Relaxed surfaces of MgTi5O10 (P21/m)

Miller indices refer to the conventional cell with roughly a = 5.2 Å, b = 10.0 Å, c = 7.5 Å, beta = 109.4°. A slab's termination, or an adsorbate's site, needn't be the most stable one. Unless it was free, the lattice is the bulk crystal's, which may come from another functional.

A (001) slab with CO added as an adsorbate (1 C, 8 Mg, 81 O and 40 Ti atoms), relaxed in r2SCAN+U with the first 38 atoms held:
130
Lattice="-10.4917 0 0 -5.2458 -10.0247 0 0 0 27.6023" pbc="T T F"
O -12.527 -5.339 6.249
O -7.248 -5.282 6.248
O -7.251 -1.603 6.252
O -2.035 -1.547 6.256
O -8.053 -8.534 6.509
O -13.296 -8.377 6.519
Mg -8.207 -3.442 6.672
Mg -2.996 -3.44 6.684
Ti -8.665 -6.567 6.798
Ti -8.665 -0.317 6.804
Ti -13.854 -6.607 6.916
O -9.678 -4.78 6.91
O -9.678 -2.107 6.927
Ti -3.366 -0.277 6.915
O -4.393 -4.834 6.958
O -4.395 -2.045 6.952
O -5.234 -9.821 7.345
O -10.479 -7.087 7.349
O -10.414 -9.802 7.399
O -5.165 -7.103 7.392
Ti -11.23 -5.298 7.62
Ti -6.002 -5.316 7.63
Ti -11.231 -1.585 7.63
Ti -6.003 -1.564 7.631
Ti -6.526 -8.458 7.901
Ti -11.775 -8.443 7.92
O -12.013 -3.444 8.082
O -6.724 -3.443 8.086
O -7.528 -6.663 8.399
O -12.862 -6.644 8.427
O -7.533 -0.222 8.407
O -2.368 -0.226 8.424
O -10.968 -5.287 9.656
O -5.739 -5.288 9.674
O -10.977 -1.601 9.67
O -5.74 -1.595 9.667
O -11.732 -8.505 9.991
O -6.481 -8.418 9.977
Ti -12.024 -3.452 10.106
Ti -6.771 -3.442 10.102
Ti -7.288 -6.638 10.324
Ti -7.285 -0.255 10.332
Ti -12.548 -6.612 10.403
Ti -2.061 -0.273 10.395
O -8.134 -4.79 10.593
O -8.14 -2.102 10.606
O -2.917 -2.141 10.633
O -2.913 -4.742 10.671
O -8.938 -7.075 10.924
O -9.007 -9.867 10.998
O -14.19 -9.843 10.953
O -3.766 -7.043 11.018
Ti -4.551 -5.321 11.248
Ti -4.541 -1.568 11.243
Ti -9.79 -5.314 11.255
Ti -9.793 -1.568 11.254
Mg -10.292 -8.453 11.481
Mg -5.061 -8.457 11.488
O -10.553 -3.466 11.516
O -5.354 -3.426 11.537
O -11.25 -6.597 11.924
O -6.199 -6.598 11.914
O -6.163 -0.314 11.893
O -0.827 -0.27 11.943
O -9.475 -5.259 13.204
O -4.418 -5.293 13.168
O -9.603 -1.636 13.16
O -4.282 -1.577 13.185
O -10.344 -8.486 13.543
O -5.139 -8.434 13.575
Mg -5.397 -3.453 13.608
Mg -10.613 -3.448 13.625
Ti -11.124 -6.578 13.846
Ti -5.888 -6.573 13.849
Ti -5.9 -0.312 13.838
Ti -0.649 -0.322 13.844
O -11.916 -4.854 14.073
O -6.685 -2.046 14.1
O -6.734 -4.834 14.213
O -1.496 -2.065 14.157
O -12.779 -9.767 14.432
O -12.769 -7.158 14.412
O -7.554 -9.803 14.475
O -7.552 -7.117 14.501
Ti -3.125 -5.278 14.688
Ti -8.37 -1.604 14.712
Ti -8.378 -5.32 14.818
Ti -3.165 -1.621 14.755
Ti -8.929 -8.476 14.983
Ti -14.148 -8.448 14.972
O -3.956 -3.391 15.097
O -9.227 -3.478 15.219
O -9.945 -6.634 15.397
O -4.703 -6.616 15.416
O -9.952 -0.272 15.41
O -4.709 -0.285 15.411
O -2.788 -5.231 16.647
O -8.192 -5.274 16.728
O -8.062 -1.59 16.669
O -2.936 -1.637 16.688
O -14.183 -8.474 16.998
O -8.966 -8.468 16.993
Ti -9.207 -3.49 17.193
Ti -3.928 -3.474 17.166
Ti -4.532 -6.577 17.44
Ti -9.686 -0.274 17.448
Ti -9.625 -6.603 17.498
Ti -4.441 -0.316 17.472
O -10.412 -2.129 17.639
O -5.214 -4.809 17.654
O -5.303 -2.099 17.728
O -10.471 -4.762 17.752
O -11.326 -9.836 18.118
O -6.051 -7.151 18.105
O -11.326 -7.02 18.092
O -6.027 -9.881 18.184
Ti -12.352 -5.333 18.179
Ti -7.078 -1.552 18.172
Ti -1.787 -1.614 18.276
Mg -7.488 -8.49 18.442
Mg -12.709 -8.425 18.397
O -7.833 -3.326 18.529
Ti -7.008 -5.299 18.583
O -2.374 -3.492 18.571
O -13.681 -6.541 18.827
O -8.434 -0.314 18.844
O -3.227 -0.273 18.837
O -8.517 -6.721 18.904
C -6.287 -5.163 20.523
O -5.922 -5.062 21.606

A (001) slab with CO added as an adsorbate (1 C, 8 Mg, 81 O and 40 Ti atoms), relaxed in r2SCAN+U with the first 38 atoms held:
130
Lattice="-10.4917 0 0 -5.2458 -10.0247 0 0 0 27.6023" pbc="T T F"
O -12.527 -5.339 6.249
O -7.248 -5.282 6.248
O -7.251 -1.603 6.252
O -2.035 -1.547 6.256
O -8.053 -8.534 6.509
O -13.296 -8.377 6.519
Mg -8.207 -3.442 6.672
Mg -2.996 -3.44 6.684
Ti -8.665 -6.567 6.798
Ti -8.665 -0.317 6.804
Ti -13.854 -6.607 6.916
O -9.678 -4.78 6.91
O -9.678 -2.107 6.927
Ti -3.366 -0.277 6.915
O -4.393 -4.834 6.958
O -4.395 -2.045 6.952
O -5.234 -9.821 7.345
O -10.479 -7.087 7.349
O -10.414 -9.802 7.399
O -5.165 -7.103 7.392
Ti -11.23 -5.298 7.62
Ti -6.002 -5.316 7.63
Ti -11.231 -1.585 7.63
Ti -6.003 -1.564 7.631
Ti -6.526 -8.458 7.901
Ti -11.775 -8.443 7.92
O -12.013 -3.444 8.082
O -6.724 -3.443 8.086
O -7.528 -6.663 8.399
O -12.862 -6.644 8.427
O -7.533 -0.222 8.407
O -2.368 -0.226 8.424
O -10.968 -5.287 9.656
O -5.739 -5.288 9.674
O -10.977 -1.601 9.67
O -5.74 -1.595 9.667
O -11.732 -8.505 9.991
O -6.481 -8.418 9.977
Ti -12.026 -3.45 10.108
Ti -6.766 -3.44 10.102
Ti -7.284 -6.639 10.324
Ti -7.278 -0.256 10.332
Ti -12.555 -6.616 10.404
Ti -2.063 -0.271 10.395
O -8.133 -4.791 10.589
O -8.135 -2.102 10.606
O -2.915 -2.14 10.64
O -2.913 -4.743 10.673
O -14.188 -9.84 10.944
O -8.941 -7.079 10.908
O -9.007 -9.866 11.002
O -3.769 -7.042 11.021
Ti -9.79 -5.322 11.232
Ti -9.788 -1.561 11.247
Ti -4.553 -5.318 11.255
Ti -4.539 -1.566 11.259
Mg -10.292 -8.455 11.486
Mg -5.06 -8.456 11.488
O -10.55 -3.469 11.514
O -5.35 -3.423 11.54
O -11.26 -6.609 11.922
O -6.201 -6.598 11.918
O -6.16 -0.31 11.903
O -0.831 -0.259 11.941
O -9.6 -1.615 13.144
O -9.475 -5.302 13.175
O -4.416 -5.289 13.175
O -4.271 -1.574 13.2
O -10.33 -8.483 13.557
O -5.128 -8.428 13.578
Mg -10.619 -3.444 13.603
Mg -5.379 -3.446 13.615
Ti -11.124 -6.582 13.839
Ti -0.648 -0.317 13.836
Ti -5.886 -6.577 13.86
Ti -5.888 -0.316 13.85
O -11.907 -4.859 14.074
O -6.671 -2.044 14.107
O -6.737 -4.823 14.193
O -1.484 -2.059 14.158
O -12.765 -9.767 14.449
O -12.766 -7.158 14.418
O -7.546 -9.796 14.477
O -7.546 -7.11 14.509
Ti -3.121 -5.282 14.693
Ti -8.37 -1.614 14.697
Ti -8.396 -5.272 14.765
Ti -3.143 -1.617 14.79
Ti -8.914 -8.467 14.994
Ti -14.138 -8.447 14.977
O -9.206 -3.492 15.118
O -3.937 -3.391 15.115
O -9.942 -6.618 15.414
O -4.709 -6.609 15.438
O -9.939 -0.277 15.404
O -4.691 -0.285 15.433
O -2.813 -5.257 16.669
O -8.175 -5.242 16.704
O -8.085 -1.635 16.668
O -2.875 -1.631 16.708
O -14.16 -8.452 17.002
O -8.971 -8.465 17.01
Ti -9.181 -3.435 17.182
Ti -3.894 -3.445 17.182
Ti -9.717 -0.268 17.42
Ti -9.681 -6.586 17.471
Ti -4.454 -6.588 17.476
Ti -4.422 -0.323 17.475
O -10.522 -4.789 17.713
O -5.18 -4.803 17.749
O -10.481 -2.073 17.749
O -5.27 -2.098 17.688
O -6.041 -9.757 18.015
O -11.293 -9.862 18.144
O -11.302 -7.064 18.139
O -6.014 -7.092 18.201
Ti -12.323 -5.304 18.182
Ti -7.085 -1.579 18.172
Ti -7.014 -5.321 18.276
Mg -12.694 -8.465 18.408
Mg -7.485 -8.449 18.405
Ti -1.754 -1.577 18.401
O -2.403 -3.537 18.594
O -7.632 -3.372 18.556
O -13.656 -6.568 18.848
O -8.451 -6.631 18.84
O -8.425 -0.328 18.83
O -3.191 -0.278 18.874
C -1.038 -1.521 20.512
O -11.206 -1.568 21.595

A (001) slab with H2O added as an adsorbate (2 H, 8 Mg, 81 O and 40 Ti atoms), relaxed in r2SCAN+U with the first 38 atoms held:
131
Lattice="-10.4917 0 0 -5.2458 -10.0247 0 0 0 27.6023" pbc="T T F"
O -12.527 -5.339 6.249
O -7.248 -5.282 6.248
O -7.251 -1.603 6.252
O -2.035 -1.547 6.256
O -8.053 -8.534 6.509
O -13.296 -8.377 6.519
Mg -8.207 -3.442 6.672
Mg -2.996 -3.44 6.684
Ti -8.665 -6.567 6.798
Ti -8.665 -0.317 6.804
Ti -13.854 -6.607 6.916
O -9.678 -4.78 6.91
O -9.678 -2.107 6.927
Ti -3.366 -0.277 6.915
O -4.393 -4.834 6.958
O -4.395 -2.045 6.952
O -5.234 -9.821 7.345
O -10.479 -7.087 7.349
O -10.414 -9.802 7.399
O -5.165 -7.103 7.392
Ti -11.23 -5.298 7.62
Ti -6.002 -5.316 7.63
Ti -11.231 -1.585 7.63
Ti -6.003 -1.564 7.631
Ti -6.526 -8.458 7.901
Ti -11.775 -8.443 7.92
O -12.013 -3.444 8.082
O -6.724 -3.443 8.086
O -7.528 -6.663 8.399
O -12.862 -6.644 8.427
O -7.533 -0.222 8.407
O -2.368 -0.226 8.424
O -10.968 -5.287 9.656
O -5.739 -5.288 9.674
O -10.977 -1.601 9.67
O -5.74 -1.595 9.667
O -11.732 -8.505 9.991
O -6.481 -8.418 9.977
Ti -12.028 -3.45 10.109
Ti -6.761 -3.443 10.102
Ti -7.283 -6.637 10.325
Ti -7.272 -0.256 10.331
Ti -12.556 -6.615 10.403
Ti -2.07 -0.271 10.389
O -8.132 -4.79 10.589
O -8.134 -2.106 10.604
O -2.916 -2.139 10.646
O -2.914 -4.743 10.676
O -14.188 -9.844 10.942
O -8.941 -7.079 10.905
O -9.008 -9.866 11.005
O -3.77 -7.042 11.021
Ti -9.789 -5.322 11.232
Ti -9.782 -1.565 11.239
Ti -4.553 -5.319 11.263
Ti -4.539 -1.567 11.274
Mg -10.292 -8.453 11.486
Mg -5.057 -8.455 11.484
O -10.551 -3.472 11.514
O -5.348 -3.424 11.545
O -11.262 -6.609 11.921
O -6.202 -6.592 11.92
O -6.157 -0.311 11.9
O -0.842 -0.254 11.931
O -9.61 -1.617 13.135
O -9.475 -5.31 13.173
O -4.41 -5.293 13.184
O -4.277 -1.575 13.211
O -10.328 -8.478 13.557
O -5.124 -8.42 13.57
Mg -10.625 -3.436 13.604
Mg -5.37 -3.446 13.624
Ti -11.119 -6.576 13.837
Ti -0.687 -0.326 13.807
Ti -5.881 -6.588 13.864
Ti -5.881 -0.313 13.853
O -11.906 -4.856 14.075
O -6.668 -2.045 14.108
O -6.729 -4.825 14.194
O -1.493 -2.052 14.18
O -12.766 -9.764 14.432
O -12.757 -7.153 14.432
O -7.564 -9.79 14.478
O -7.541 -7.113 14.519
Ti -3.117 -5.278 14.709
Ti -8.363 -1.611 14.684
Ti -8.386 -5.274 14.763
Ti -3.16 -1.612 14.841
Ti -8.927 -8.467 15.006
Ti -14.128 -8.438 14.973
O -9.191 -3.49 15.095
O -3.934 -3.394 15.137
O -9.952 -0.259 15.35
O -9.942 -6.615 15.416
O -4.713 -0.278 15.438
O -4.701 -6.618 15.456
O -8.174 -5.238 16.698
O -2.805 -5.236 16.689
O -8.081 -1.597 16.67
O -2.939 -1.609 16.745
O -14.157 -8.514 17.014
O -9.024 -8.478 17.024
Ti -9.202 -3.42 17.146
Ti -3.864 -3.451 17.215
Ti -9.864 -0.291 17.283
Ti -9.694 -6.578 17.463
Ti -4.463 -6.6 17.488
O -10.539 -2.07 17.518
Ti -4.436 -0.321 17.522
O -10.529 -4.796 17.699
O -5.305 -2.135 17.68
O -5.174 -4.818 17.779
O -6.147 -9.757 17.885
Ti -7.047 -1.658 18.144
O -11.402 -9.927 18.208
O -11.293 -7.071 18.162
O -6.012 -7.123 18.211
Ti -12.316 -5.3 18.207
Ti -7.015 -5.346 18.275
Mg -12.706 -8.439 18.413
Mg -7.53 -8.45 18.438
O -7.657 -3.395 18.554
Ti -1.723 -1.575 18.552
O -2.381 -3.55 18.656
O -13.656 -6.598 18.847
O -8.454 -6.628 18.834
O -3.274 -0.237 18.906
O -8.625 -0.408 18.97
H -9.266 -0.705 19.651
O -0.702 -1.315 20.176
H -11.406 -1.799 20.978

A (001) slab with H2O added as an adsorbate (2 H, 8 Mg, 81 O and 40 Ti atoms), relaxed in r2SCAN+U with the first 38 atoms held:
131
Lattice="-10.4917 0 0 -5.2458 -10.0247 0 0 0 27.6023" pbc="T T F"
O -12.527 -5.339 6.249
O -7.248 -5.282 6.248
O -7.251 -1.603 6.252
O -2.035 -1.547 6.256
O -8.053 -8.534 6.509
O -13.296 -8.377 6.519
Mg -8.207 -3.442 6.672
Mg -2.996 -3.44 6.684
Ti -8.665 -6.567 6.798
Ti -8.665 -0.317 6.804
Ti -13.854 -6.607 6.916
O -9.678 -4.78 6.91
O -9.678 -2.107 6.927
Ti -3.366 -0.277 6.915
O -4.393 -4.834 6.958
O -4.395 -2.045 6.952
O -5.234 -9.821 7.345
O -10.479 -7.087 7.349
O -10.414 -9.802 7.399
O -5.165 -7.103 7.392
Ti -11.23 -5.298 7.62
Ti -6.002 -5.316 7.63
Ti -11.231 -1.585 7.63
Ti -6.003 -1.564 7.631
Ti -6.526 -8.458 7.901
Ti -11.775 -8.443 7.92
O -12.013 -3.444 8.082
O -6.724 -3.443 8.086
O -7.528 -6.663 8.399
O -12.862 -6.644 8.427
O -7.533 -0.222 8.407
O -2.368 -0.226 8.424
O -10.968 -5.287 9.656
O -5.739 -5.288 9.674
O -10.977 -1.601 9.67
O -5.74 -1.595 9.667
O -11.732 -8.505 9.991
O -6.481 -8.418 9.977
Ti -12.026 -3.451 10.109
Ti -6.765 -3.441 10.102
Ti -7.283 -6.638 10.324
Ti -7.276 -0.256 10.332
Ti -12.556 -6.617 10.404
Ti -2.064 -0.271 10.394
O -8.133 -4.79 10.589
O -8.135 -2.103 10.606
O -2.915 -2.139 10.641
O -2.913 -4.743 10.674
O -14.188 -9.84 10.943
O -8.941 -7.08 10.905
O -9.007 -9.866 11.003
O -3.77 -7.042 11.021
Ti -9.79 -5.324 11.232
Ti -9.787 -1.561 11.243
Ti -4.553 -5.318 11.258
Ti -4.538 -1.566 11.262
Mg -10.292 -8.454 11.486
Mg -5.06 -8.455 11.487
O -10.549 -3.47 11.514
O -5.349 -3.423 11.542
O -11.262 -6.611 11.921
O -6.201 -6.595 11.919
O -6.158 -0.309 11.901
O -0.835 -0.256 11.94
O -9.605 -1.613 13.14
O -9.475 -5.311 13.172
O -4.412 -5.289 13.178
O -4.271 -1.574 13.205
O -10.327 -8.483 13.558
O -5.129 -8.424 13.575
Mg -10.622 -3.441 13.6
Mg -5.377 -3.446 13.618
Ti -11.122 -6.581 13.839
Ti -5.885 -0.314 13.849
Ti -0.657 -0.317 13.832
Ti -5.883 -6.579 13.861
O -11.905 -4.858 14.075
O -6.671 -2.044 14.099
O -6.734 -4.824 14.193
O -1.488 -2.058 14.164
O -12.764 -9.764 14.438
O -12.763 -7.155 14.425
O -7.55 -9.796 14.486
O -7.543 -7.114 14.511
Ti -3.119 -5.277 14.701
Ti -8.368 -1.61 14.686
Ti -8.393 -5.276 14.762
Ti -3.147 -1.62 14.804
Ti -8.916 -8.467 15.001
Ti -14.136 -8.442 14.974
O -9.196 -3.494 15.097
O -3.942 -3.392 15.126
O -9.942 -6.619 15.416
O -4.705 -6.607 15.444
O -9.939 -0.263 15.388
O -4.699 -0.286 15.442
O -8.177 -5.242 16.7
O -2.808 -5.24 16.68
O -8.065 -1.626 16.653
O -2.894 -1.633 16.719
O -14.155 -8.465 17.003
O -8.979 -8.469 17.016
Ti -9.184 -3.421 17.152
Ti -3.884 -3.44 17.202
Ti -9.737 -0.277 17.393
Ti -9.684 -6.584 17.473
Ti -4.454 -6.586 17.478
Ti -4.435 -0.326 17.486
O -10.497 -2.072 17.618
O -10.52 -4.792 17.721
O -5.274 -2.103 17.711
O -5.175 -4.805 17.768
O -6.025 -9.761 18.075
O -11.323 -9.875 18.157
O -11.298 -7.067 18.152
O -6.018 -7.097 18.186
Ti -12.315 -5.301 18.193
Ti -7.095 -1.593 18.171
Ti -7.015 -5.324 18.269
Mg -12.701 -8.462 18.407
Mg -7.489 -8.453 18.415
Ti -1.761 -1.567 18.423
O -2.382 -3.54 18.639
O -7.648 -3.379 18.56
O -13.655 -6.578 18.849
O -8.45 -6.631 18.842
O -8.489 -0.388 18.867
O -3.201 -0.272 18.877
H -10.178 -1.08 20.048
O -11.058 -1.42 20.302
H -10.901 -2.24 20.779

A (001) slab with H2O added as an adsorbate (2 H, 8 Mg, 81 O and 40 Ti atoms), relaxed in r2SCAN+U with the first 38 atoms held:
131
Lattice="-10.4917 0 0 -5.2458 -10.0247 0 0 0 27.6023" pbc="T T F"
O -12.527 -5.339 6.249
O -7.248 -5.282 6.248
O -7.251 -1.603 6.252
O -2.035 -1.547 6.256
O -8.053 -8.534 6.509
O -13.296 -8.377 6.519
Mg -8.207 -3.442 6.672
Mg -2.996 -3.44 6.684
Ti -8.665 -6.567 6.798
Ti -8.665 -0.317 6.804
Ti -13.854 -6.607 6.916
O -9.678 -4.78 6.91
O -9.678 -2.107 6.927
Ti -3.366 -0.277 6.915
O -4.393 -4.834 6.958
O -4.395 -2.045 6.952
O -5.234 -9.821 7.345
O -10.479 -7.087 7.349
O -10.414 -9.802 7.399
O -5.165 -7.103 7.392
Ti -11.23 -5.298 7.62
Ti -6.002 -5.316 7.63
Ti -11.231 -1.585 7.63
Ti -6.003 -1.564 7.631
Ti -6.526 -8.458 7.901
Ti -11.775 -8.443 7.92
O -12.013 -3.444 8.082
O -6.724 -3.443 8.086
O -7.528 -6.663 8.399
O -12.862 -6.644 8.427
O -7.533 -0.222 8.407
O -2.368 -0.226 8.424
O -10.968 -5.287 9.656
O -5.739 -5.288 9.674
O -10.977 -1.601 9.67
O -5.74 -1.595 9.667
O -11.732 -8.505 9.991
O -6.481 -8.418 9.977
Ti -12.02 -3.452 10.108
Ti -6.77 -3.441 10.103
Ti -7.289 -6.639 10.321
Ti -7.282 -0.254 10.333
Ti -12.55 -6.616 10.403
Ti -2.061 -0.272 10.395
O -8.132 -4.792 10.596
O -8.136 -2.101 10.611
O -2.915 -2.14 10.637
O -2.911 -4.741 10.671
O -14.19 -9.839 10.945
O -8.943 -7.08 10.907
O -9.007 -9.866 10.996
O -3.768 -7.042 11.015
Ti -4.548 -5.318 11.247
Ti -4.539 -1.565 11.246
Ti -9.788 -5.322 11.251
Ti -9.791 -1.561 11.253
Mg -10.292 -8.455 11.487
Mg -5.06 -8.457 11.485
O -10.544 -3.469 11.519
O -5.353 -3.42 11.537
O -11.256 -6.608 11.923
O -6.204 -6.604 11.915
O -6.162 -0.304 11.901
O -0.832 -0.265 11.944
O -9.469 -5.307 13.189
O -4.419 -5.29 13.16
O -9.599 -1.612 13.155
O -4.275 -1.565 13.191
O -10.324 -8.48 13.56
O -5.13 -8.438 13.573
Mg -5.391 -3.451 13.607
Mg -10.607 -3.445 13.61
Ti -11.112 -6.579 13.843
Ti -5.903 -6.575 13.841
Ti -5.891 -0.314 13.846
Ti -0.64 -0.311 13.846
O -11.901 -4.856 14.068
O -6.672 -2.041 14.108
O -6.735 -4.83 14.202
O -1.486 -2.063 14.152
O -12.767 -9.768 14.449
O -12.757 -7.159 14.409
O -7.545 -9.8 14.49
O -7.547 -7.117 14.511
Ti -3.116 -5.282 14.669
Ti -8.37 -1.611 14.711
Ti -8.389 -5.271 14.814
Ti -3.148 -1.619 14.758
Ti -14.135 -8.453 14.968
Ti -8.915 -8.459 15.005
O -9.196 -3.493 15.128
O -3.941 -3.396 15.086
O -9.941 -6.609 15.435
O -4.697 -6.62 15.395
O -9.946 -0.271 15.43
O -4.698 -0.278 15.433
O -2.81 -5.256 16.645
O -8.155 -5.245 16.737
O -2.911 -1.655 16.685
O -8.071 -1.636 16.683
O -14.149 -8.441 16.999
O -8.978 -8.444 17.021
Ti -3.924 -3.462 17.148
Ti -9.158 -3.434 17.196
Ti -4.483 -6.602 17.394
Ti -9.677 -6.56 17.493
Ti -9.705 -0.282 17.469
Ti -4.443 -0.306 17.465
O -5.239 -4.809 17.624
O -10.526 -4.777 17.718
O -5.274 -2.09 17.711
O -10.452 -2.065 17.757
O -6.017 -7.145 18.075
O -11.292 -9.84 18.153
O -6.01 -9.788 18.179
O -11.32 -7.033 18.161
Ti -12.346 -5.284 18.173
Ti -7.075 -1.584 18.188
Ti -1.778 -1.552 18.284
Mg -7.486 -8.453 18.412
Mg -12.698 -8.444 18.407
Ti -6.991 -5.325 18.419
O -2.419 -3.516 18.579
O -7.637 -3.341 18.614
O -8.409 -0.306 18.844
O -3.191 -0.27 18.842
O -8.445 -6.621 18.878
O -13.731 -6.502 18.868
H -4.924 -5.816 20.049
O -5.798 -5.459 20.303
H -5.625 -4.629 20.756

A (001) slab (8 Mg, 80 O and 40 Ti atoms), relaxed in r2SCAN+U with the first 38 atoms held:
128
Lattice="-10.4917 0 0 -5.2458 -10.0247 0 0 0 27.6023" pbc="T T F"
O -12.527 -5.339 6.249
O -7.248 -5.282 6.248
O -7.251 -1.603 6.252
O -2.035 -1.547 6.256
O -8.053 -8.534 6.509
O -13.296 -8.377 6.519
Mg -8.207 -3.442 6.672
Mg -2.996 -3.44 6.684
Ti -8.665 -6.567 6.798
Ti -8.665 -0.317 6.804
Ti -13.854 -6.607 6.916
O -9.678 -4.78 6.91
O -9.678 -2.107 6.927
Ti -3.366 -0.277 6.915
O -4.393 -4.834 6.958
O -4.395 -2.045 6.952
O -5.234 -9.821 7.345
O -10.479 -7.087 7.349
O -10.414 -9.802 7.399
O -5.165 -7.103 7.392
Ti -11.23 -5.298 7.62
Ti -6.002 -5.316 7.63
Ti -11.231 -1.585 7.63
Ti -6.003 -1.564 7.631
Ti -6.526 -8.458 7.901
Ti -11.775 -8.443 7.92
O -12.013 -3.444 8.082
O -6.724 -3.443 8.086
O -7.528 -6.663 8.399
O -12.862 -6.644 8.427
O -7.533 -0.222 8.407
O -2.368 -0.226 8.424
O -10.968 -5.287 9.656
O -5.739 -5.288 9.674
O -10.977 -1.601 9.67
O -5.74 -1.595 9.667
O -11.732 -8.505 9.991
O -6.481 -8.418 9.977
Ti -12.024 -3.451 10.108
Ti -6.768 -3.441 10.103
Ti -7.283 -6.639 10.325
Ti -7.282 -0.255 10.333
Ti -12.554 -6.617 10.404
Ti -2.06 -0.271 10.396
O -8.133 -4.791 10.59
O -8.137 -2.101 10.609
O -2.915 -2.14 10.636
O -2.912 -4.743 10.673
O -14.19 -9.838 10.944
O -8.94 -7.079 10.907
O -9.007 -9.867 10.999
O -3.769 -7.043 11.02
Ti -9.79 -5.323 11.234
Ti -4.54 -1.566 11.248
Ti -4.552 -5.319 11.254
Ti -9.79 -1.561 11.251
Mg -10.292 -8.454 11.484
Mg -5.061 -8.455 11.49
O -10.547 -3.467 11.515
O -5.352 -3.423 11.539
O -11.259 -6.608 11.921
O -6.199 -6.601 11.919
O -6.162 -0.309 11.901
O -0.829 -0.259 11.945
O -9.472 -5.3 13.173
O -4.413 -5.291 13.172
O -9.598 -1.611 13.152
O -4.274 -1.575 13.191
O -10.33 -8.483 13.553
O -5.124 -8.431 13.584
Mg -10.614 -3.445 13.604
Mg -5.384 -3.448 13.611
Ti -11.123 -6.583 13.84
Ti -5.894 -0.313 13.847
Ti -0.637 -0.315 13.846
Ti -5.881 -6.577 13.861
O -11.904 -4.859 14.073
O -6.673 -2.041 14.106
O -6.733 -4.825 14.192
O -1.484 -2.063 14.15
O -12.763 -7.159 14.423
O -12.767 -9.765 14.452
O -7.542 -9.8 14.478
O -7.541 -7.113 14.502
Ti -3.119 -5.282 14.692
Ti -8.37 -1.609 14.708
Ti -8.393 -5.272 14.765
Ti -3.148 -1.622 14.76
Ti -8.909 -8.464 14.986
Ti -14.139 -8.448 14.99
O -9.197 -3.492 15.117
O -3.94 -3.396 15.105
O -9.935 -6.617 15.41
O -4.703 -6.608 15.441
O -9.943 -0.272 15.43
O -4.69 -0.282 15.424
O -2.802 -5.254 16.668
O -8.161 -5.246 16.701
O -8.058 -1.628 16.674
O -2.889 -1.646 16.684
O -14.15 -8.451 17.016
O -8.949 -8.459 16.999
Ti -3.887 -3.451 17.177
Ti -9.155 -3.429 17.182
Ti -9.667 -6.582 17.47
Ti -4.437 -6.586 17.48
Ti -9.686 -0.277 17.471
Ti -4.421 -0.307 17.46
O -10.507 -4.786 17.703
O -5.257 -2.093 17.688
O -5.166 -4.802 17.759
O -10.435 -2.068 17.753
O -11.277 -9.85 18.14
O -11.286 -7.057 18.139
O -5.994 -9.782 18.173
O -6.005 -7.098 18.182
Ti -12.304 -5.29 18.18
Ti -7.054 -1.588 18.175
Ti -7.002 -5.325 18.277
Ti -1.761 -1.551 18.292
Mg -12.675 -8.453 18.415
Mg -7.47 -8.451 18.424
O -2.367 -3.513 18.576
O -7.606 -3.377 18.558
O -8.439 -6.634 18.842
O -8.388 -0.326 18.845
O -3.176 -0.269 18.842
O -13.639 -6.556 18.85

A (001) slab (4 Mg, 40 O and 20 Ti atoms, net moment 3.8 μB), relaxed in RPBE:
64
Lattice="5.3004 0 0 0 10.1811 0 0 0 27.6139" pbc="T T F"
O 3.188 5.705 7.449
O 3.188 9.567 7.449
O 2.405 2.545 7.632
Mg 2.232 7.636 7.897
Ti 1.856 0.693 8.063
Ti 1.856 4.397 8.063
O 0.788 6.214 8.121
O 0.788 9.058 8.121
O 5.266 1.202 8.572
O 5.266 3.889 8.572
Ti 4.518 5.702 8.832
Ti 4.518 9.569 8.832
Ti 3.898 2.545 9.098
O 3.709 7.636 9.343
O 2.806 0.773 9.664
O 2.806 4.318 9.664
O 4.771 5.73 10.864
O 4.771 9.541 10.864
O 4.048 2.545 11.205
Ti 3.707 7.636 11.324
Ti 3.258 0.712 11.585
Ti 3.258 4.379 11.585
O 2.399 6.307 11.847
O 2.399 8.965 11.847
O 1.584 1.123 12.237
O 1.584 3.968 12.237
Ti 0.7 5.704 12.475
Ti 0.7 9.568 12.475
O 5.112 7.636 12.703
Mg 0.227 2.545 12.777
O 4.412 0.709 13.171
O 4.412 4.382 13.171
O 0.888 5.799 14.443
O 0.888 9.472 14.443
Mg 5.073 7.636 14.837
O 0.188 2.545 14.911
Ti 4.6 0.613 15.139
Ti 4.6 4.477 15.139
O 3.716 6.213 15.377
O 3.716 9.058 15.377
O 2.901 1.216 15.767
O 2.901 3.874 15.767
Ti 2.042 5.802 16.029
Ti 2.042 9.469 16.029
Ti 1.594 2.545 16.29
O 1.253 7.636 16.409
O 0.529 0.64 16.749
O 0.529 4.451 16.749
O 2.495 5.864 17.95
O 2.495 9.408 17.95
O 1.591 2.545 18.271
Ti 1.403 7.636 18.516
Ti 0.783 0.612 18.782
Ti 0.783 4.479 18.782
O 0.034 6.292 19.042
O 0.034 8.979 19.042
O 4.513 1.123 19.493
O 4.513 3.968 19.493
Ti 3.445 5.784 19.55
Ti 3.445 9.488 19.55
Mg 3.068 2.545 19.717
O 2.895 7.636 19.982
O 2.113 0.614 20.165
O 2.113 4.476 20.165
